Relaxed structures: P-4m2 InGaAs2(100) [zincblende (110)] on C2/m SrBi2O4(100)

3 cells of InGaAs2(100) on 3 of SrBi2O4(100), with [011] along [011]; the film is strained by +4.0% and +2.9% in the plane and −1.8% along its normal. The learned potential PET-MAD placed the film on the substrate, for up to three pairs of terminations. DFT then relaxed up to 6 Å on each side of the interface, with the rest of the substrate held and the rest of the film rigid, and the same atoms of each slab alone.

The interface (36 As, 24 Bi, 18 Ga, 18 In, 48 O and 12 Sr atoms), relaxed in r2SCAN+rVV10:
156
Lattice="4.3374 6.0357 0 -8.6748 6.0357 0 0 0 56" pbc="T T F"
Bi -2.168 3.102 7.283
Bi 2.169 3.102 7.283
Bi -2.168 9.137 7.283
O -4.334 3.734 7.581
O 0.003 3.734 7.581
O -6.504 5.21 7.627
O -2.167 5.21 7.627
O 2.171 5.21 7.627
O -4.334 9.77 7.581
Bi -4.338 5.894 7.709
Bi -0.001 5.894 7.709
Bi -4.338 11.93 7.709
O -2.166 2.382 9.178
O -6.504 8.418 9.178
O -2.166 8.418 9.178
O -4.337 5.843 9.722
O 0.001 5.843 9.722
O -4.337 11.879 9.722
Sr -4.336 3.428 10.342
Sr 0.001 3.428 10.342
Sr -4.336 9.464 10.342
Sr -6.505 6.593 10.863
Sr -2.167 6.593 10.863
Sr 2.17 6.593 10.863
O -2.169 4.189 11.492
O 2.169 4.189 11.492
O -2.169 10.224 11.492
O 0 1.597 12.031
O -4.337 7.633 12.031
O 0 7.633 12.031
Bi -2.169 4.112 13.506
Bi 2.169 4.112 13.506
Bi -2.169 10.148 13.506
O -4.337 4.797 13.653
O 0 4.797 13.653
O -6.506 6.28 13.659
O -2.169 6.28 13.659
O 2.169 6.28 13.659
O -4.337 10.832 13.653
Bi 0 0.891 13.945
Bi -4.337 6.927 13.945
Bi 0 6.927 13.945
Bi -4.337 3.786 16.834
Bi 0 3.786 16.834
Bi -4.337 9.822 16.834
O -2.169 4.433 17.121
O 2.169 4.433 17.121
O -4.337 5.916 17.127
O 0 5.916 17.127
O -2.169 10.468 17.121
O -4.337 11.951 17.127
Bi -6.506 6.6 17.273
Bi -2.169 6.6 17.273
Bi 2.169 6.6 17.273
O -4.337 3.08 18.748
O 0 3.08 18.748
O -4.337 9.115 18.748
O -6.513 6.473 19.27
O -2.162 6.549 19.282
O 2.192 6.578 19.305
Sr -2.174 4.128 19.888
Sr -2.166 10.08 19.872
Sr 2.18 4.182 20.023
Sr 0.111 1.179 20.396
Sr -4.366 7.272 20.411
Sr -0.024 7.275 20.424
O -4.386 4.893 20.874
O -0.082 4.893 21.127
O -4.171 10.851 21.157
O -6.504 8.27 21.53
O -2.011 8.319 21.72
O -2.708 2.624 21.89
O 2.062 5.638 22.725
Bi -4.17 4.567 22.85
O 0.015 0.973 23.023
O -2.166 5.483 22.997
O -4.434 6.851 22.971
Bi -0.001 4.796 23.153
Bi -4.446 10.911 23.175
Bi -6.467 7.599 23.491
Bi -2.148 1.572 23.6
Bi -2.382 7.539 23.568
O -6.602 5.416 24.02
O -0.066 6.85 24.011
As -3.577 3.668 26.044
In -5.78 5.223 26.095
As 2.329 5.628 26.175
As -4.861 7.725 26.226
In 0.15 7.141 26.284
In 1.765 3.177 26.766
As -0.314 2.513 28.144
Ga -2.368 4.092 28.13
As -1.658 6.523 28.103
As -3.07 10.585 28.098
Ga 3.579 6.052 28.223
Ga -3.631 8.11 28.255
In 1.378 3.078 30.194
As -3.604 3.609 30.218
In -5.834 5.094 30.162
As 2.194 5.626 30.228
In -0.058 7.085 30.161
As -5.032 7.647 30.236
As -0.194 2.532 32.225
Ga -2.219 4.087 32.225
Ga 3.564 6.098 32.225
As -1.64 6.556 32.225
Ga -3.665 8.11 32.225
As -3.086 10.579 32.225
In 1.401 3.094 34.252
As -3.592 3.63 34.251
In -5.828 5.106 34.252
As 2.192 5.642 34.251
In -0.045 7.118 34.252
As -5.037 7.654 34.251
As -0.194 2.532 36.278
Ga -2.219 4.087 36.278
Ga 3.564 6.098 36.278
As -1.64 6.556 36.278
Ga -3.665 8.11 36.278
As -3.086 10.579 36.278
In 1.401 3.094 38.305
As -3.592 3.63 38.303
In -5.828 5.106 38.305
As 2.192 5.642 38.303
In -0.045 7.118 38.305
As -5.037 7.654 38.303
As -0.194 2.532 40.331
Ga -2.219 4.087 40.33
Ga 3.564 6.098 40.33
As -1.64 6.556 40.331
Ga -3.665 8.11 40.33
As -3.086 10.579 40.331
In 1.401 3.094 42.358
As -3.592 3.63 42.356
In -5.828 5.106 42.358
As 2.192 5.642 42.356
In -0.045 7.118 42.358
As -5.037 7.654 42.356
As -0.174 2.559 44.413
Ga -2.214 4.108 44.362
Ga 3.569 6.12 44.362
As -1.62 6.583 44.413
Ga -3.66 8.132 44.362
As -3.066 10.607 44.413
As -3.62 3.63 46.378
As 2.164 5.641 46.378
As -5.065 7.653 46.378
In 1.377 3.096 46.533
In -5.852 5.108 46.533
In -0.069 7.12 46.533
Ga -1.857 4.238 47.963
Ga 3.926 6.25 47.963
Ga -3.303 8.262 47.963
As -0.107 2.594 48.696
As -1.552 6.618 48.696
As -2.998 10.642 48.696

The strained slab of P-4m2 InGaAs2(100) [zincblende (110)] alone (36 As, 18 Ga and 18 In atoms), relaxed in r2SCAN+rVV10:
72
Lattice="4.3374 6.0357 0 -8.6748 6.0357 0 0 0 35.84" pbc="T T F"
As -3.386 3.698 6.586
As 2.397 5.71 6.586
As -4.832 7.721 6.586
In 1.833 3.238 7.202
In -5.396 5.249 7.201
In 0.388 7.261 7.201
As -0.179 2.554 8.716
Ga -2.205 4.107 8.705
Ga 3.578 6.119 8.706
As -1.625 6.577 8.716
Ga -3.651 8.131 8.705
As -3.07 10.602 8.716
In 1.434 3.105 10.78
As -3.537 3.65 10.774
In -5.795 5.117 10.78
As 2.246 5.662 10.774
In -0.012 7.129 10.78
As -4.983 7.674 10.774
As -0.168 2.56 12.803
Ga -2.193 4.114 12.803
Ga 3.591 6.126 12.803
As -1.614 6.583 12.803
Ga -3.638 8.138 12.803
As -3.059 10.607 12.803
In 1.427 3.122 14.83
As -3.565 3.658 14.829
In -5.802 5.134 14.83
As 2.218 5.67 14.829
In -0.019 7.146 14.83
As -5.011 7.682 14.829
As -0.168 2.56 16.856
Ga -2.193 4.114 16.856
Ga 3.591 6.126 16.856
As -1.614 6.583 16.856
Ga -3.638 8.138 16.856
As -3.059 10.607 16.856
In 1.427 3.122 18.883
As -3.565 3.658 18.882
In -5.802 5.134 18.883
As 2.218 5.67 18.882
In -0.019 7.146 18.883
As -5.011 7.682 18.882
As -0.168 2.56 20.909
Ga -2.193 4.114 20.909
Ga 3.591 6.126 20.909
As -1.614 6.583 20.909
Ga -3.638 8.138 20.909
As -3.059 10.607 20.909
In 1.427 3.122 22.936
As -3.565 3.658 22.934
In -5.802 5.134 22.936
As 2.218 5.67 22.934
In -0.019 7.146 22.936
As -5.011 7.682 22.934
Ga -2.188 4.136 24.94
Ga 3.595 6.148 24.94
Ga -3.634 8.16 24.94
As -0.148 2.587 24.991
As -1.594 6.611 24.991
As -3.04 10.635 24.991
As -3.593 3.658 26.956
As 2.19 5.669 26.956
As -5.039 7.681 26.956
In 1.403 3.124 27.111
In -5.826 5.136 27.111
In -0.042 7.148 27.111
Ga -1.831 4.266 28.541
Ga 3.952 6.278 28.541
Ga -3.277 8.29 28.541
As -0.08 2.622 29.274
As -1.526 6.646 29.274
As -2.972 10.67 29.274

The interface (36 As, 24 Bi, 18 Ga, 18 In, 48 O and 12 Sr atoms), relaxed in r2SCAN+rVV10:
156
Lattice="4.3374 6.0357 0 -8.6748 6.0357 0 0 0 56" pbc="T T F"
Bi -2.168 3.102 7.213
Bi 2.169 3.102 7.213
Bi -2.168 9.137 7.213
O -4.334 3.734 7.511
O 0.003 3.734 7.511
O -4.334 9.77 7.511
O -6.504 5.21 7.558
O -2.167 5.21 7.558
O 2.171 5.21 7.558
Bi -4.338 5.894 7.639
Bi -0.001 5.894 7.639
Bi -4.338 11.93 7.639
O -2.166 2.382 9.108
O -6.504 8.418 9.108
O -2.166 8.418 9.108
O -4.337 5.843 9.652
O 0.001 5.843 9.652
O -4.337 11.879 9.652
Sr -4.336 3.428 10.272
Sr 0.001 3.428 10.272
Sr -4.336 9.464 10.272
Sr -6.505 6.593 10.794
Sr -2.167 6.593 10.794
Sr 2.17 6.593 10.794
O -2.169 4.189 11.422
O 2.169 4.189 11.422
O -2.169 10.224 11.422
O 0 1.597 11.962
O -4.337 7.633 11.962
O 0 7.633 11.962
Bi -2.169 4.112 13.437
Bi 2.169 4.112 13.437
Bi -2.169 10.148 13.437
O -4.337 4.797 13.583
O 0 4.797 13.583
O -6.506 6.28 13.589
O -2.169 6.28 13.589
O 2.169 6.28 13.589
O -4.337 10.832 13.583
Bi 0 0.891 13.876
Bi -4.337 6.927 13.876
Bi 0 6.927 13.876
Bi -4.337 3.786 16.764
Bi 0 3.786 16.764
Bi -4.337 9.822 16.764
O -2.169 4.433 17.051
O 2.169 4.433 17.051
O -4.337 5.916 17.057
O 0 5.916 17.057
O -2.169 10.468 17.051
O -4.337 11.951 17.057
Bi -6.506 6.6 17.204
Bi -2.169 6.6 17.204
Bi 2.169 6.6 17.204
O -4.337 3.08 18.679
O 0 3.08 18.679
O -4.337 9.115 18.679
O -6.497 6.522 19.217
O -2.185 6.513 19.207
O 2.17 6.56 19.216
Sr -2.175 4.077 19.789
Sr 2.153 4.143 19.825
Sr -2.155 10.171 19.888
Sr 0.004 1.254 20.375
Sr -4.314 7.275 20.381
Sr -0.034 7.288 20.37
O -0.091 4.887 20.932
O -4.364 10.907 20.981
O -4.196 4.845 21.075
O -2.162 8.305 21.535
O -6.547 8.391 21.53
O -2.151 2.321 21.597
O -6.492 5.514 22.791
O 2.129 5.487 22.933
Bi 0.052 4.784 22.953
O -0.102 6.937 23.009
Bi -4.353 10.857 22.985
Bi -4.455 4.831 23.079
O -4.234 6.938 23.078
O -0.014 0.932 23.192
Bi -6.512 7.606 23.413
Bi 2.104 7.576 23.455
Bi -2.166 7.712 23.529
O -2.045 5.589 24.441
As 0.723 3.979 26.107
Ga -1.318 5.676 26.183
As -0.645 8.201 26.24
As -6.533 6.021 26.255
Ga 0.397 1.666 26.873
Ga -2.442 9.709 26.954
In 2.16 4.554 28.255
As -2.692 5.144 28.265
In -4.935 6.549 28.327
As -1.369 1.058 28.427
In -3.527 2.631 28.354
As -4.27 9.122 28.44
Ga 0.072 1.571 30.417
As 0.636 4.05 30.366
Ga -1.398 5.61 30.351
As -6.57 6.061 30.368
As -0.796 8.083 30.38
Ga -2.82 9.629 30.428
As -1.31 1.107 32.413
In -3.547 2.583 32.414
In 2.236 4.595 32.414
As -2.756 5.13 32.413
In -4.993 6.607 32.414
As -4.202 9.154 32.413
Ga 0.062 1.563 34.44
As 0.641 4.032 34.44
Ga -1.384 5.587 34.44
As -6.588 6.044 34.44
As -0.805 8.056 34.44
Ga -2.829 9.611 34.44
As -1.31 1.107 36.465
In -3.547 2.583 36.467
In 2.236 4.595 36.467
As -2.756 5.13 36.465
In -4.993 6.607 36.467
As -4.202 9.154 36.465
Ga 0.062 1.563 38.492
As 0.641 4.032 38.493
Ga -1.384 5.587 38.492
As -6.588 6.044 38.493
As -0.805 8.056 38.493
Ga -2.829 9.611 38.492
As -1.31 1.107 40.518
In -3.547 2.583 40.52
In 2.236 4.595 40.52
As -2.756 5.13 40.518
In -4.993 6.607 40.52
As -4.202 9.154 40.518
Ga 0.062 1.563 42.545
As 0.641 4.032 42.545
Ga -1.384 5.587 42.545
As -6.588 6.044 42.545
As -0.805 8.056 42.545
Ga -2.829 9.611 42.545
As -1.281 1.103 44.577
In -3.534 2.573 44.557
In 2.249 4.585 44.557
As -2.727 5.126 44.577
In -4.98 6.597 44.557
As -4.173 9.15 44.577
As 0.628 4.043 46.627
As -6.601 6.055 46.627
As -0.818 8.067 46.627
Ga 0.053 1.575 46.65
Ga -1.393 5.599 46.65
Ga -2.839 9.623 46.65
In -3.147 2.721 48.153
In 2.636 4.733 48.153
In -4.593 6.745 48.153
As -1.137 1.171 48.779
As -2.583 5.195 48.779
As -4.029 9.219 48.779

The strained slab of P-4m2 InGaAs2(100) [zincblende (110)] alone (36 As, 18 Ga and 18 In atoms), relaxed in r2SCAN+rVV10:
72
Lattice="4.3374 6.0357 0 -8.6748 6.0357 0 0 0 35.84" pbc="T T F"
As 0.73 4.091 6.578
As -6.498 6.103 6.578
As -0.715 8.115 6.577
Ga 0.44 1.719 7.328
Ga -1.006 5.744 7.328
Ga -2.452 9.767 7.328
In -3.57 2.582 8.736
In 2.213 4.594 8.736
In -5.016 6.605 8.736
As -1.345 1.102 8.893
As -2.791 5.126 8.893
As -4.237 9.15 8.893
As 0.654 4.07 10.844
As -6.575 6.082 10.844
As -0.792 8.094 10.844
Ga 0.062 1.594 10.904
Ga -1.384 5.617 10.904
Ga -2.83 9.641 10.904
As -1.318 1.121 12.903
In -3.555 2.597 12.905
In 2.229 4.609 12.905
As -2.764 5.144 12.903
In -5 6.62 12.905
As -4.21 9.168 12.903
Ga 0.055 1.577 14.93
As 0.634 4.046 14.931
Ga -1.391 5.601 14.93
As -6.595 6.058 14.931
As -0.812 8.07 14.931
Ga -2.837 9.625 14.93
As -1.318 1.121 16.956
In -3.555 2.597 16.958
In 2.229 4.609 16.958
As -2.764 5.144 16.956
In -5 6.62 16.958
As -4.21 9.168 16.956
Ga 0.055 1.577 18.983
As 0.634 4.046 18.984
Ga -1.391 5.601 18.983
As -6.595 6.058 18.984
As -0.812 8.07 18.984
Ga -2.837 9.625 18.983
As -1.318 1.121 21.009
In -3.555 2.597 21.011
In 2.229 4.609 21.011
As -2.764 5.144 21.009
In -5 6.62 21.011
As -4.21 9.168 21.009
Ga 0.055 1.577 23.036
As 0.634 4.046 23.036
Ga -1.391 5.601 23.036
As -6.595 6.058 23.036
As -0.812 8.07 23.036
Ga -2.837 9.625 23.036
In -3.541 2.587 25.048
In 2.242 4.599 25.048
In -4.987 6.611 25.048
As -1.289 1.117 25.067
As -2.735 5.14 25.067
As -4.18 9.164 25.067
Ga 0.045 1.589 27.141
As 0.621 4.057 27.118
Ga -1.401 5.613 27.141
As -6.608 6.069 27.118
As -0.825 8.08 27.118
Ga -2.846 9.637 27.141
In -3.155 2.734 28.644
In 2.628 4.746 28.644
In -4.601 6.758 28.644
As -1.145 1.185 29.27
As -2.59 5.209 29.27
As -4.036 9.233 29.27
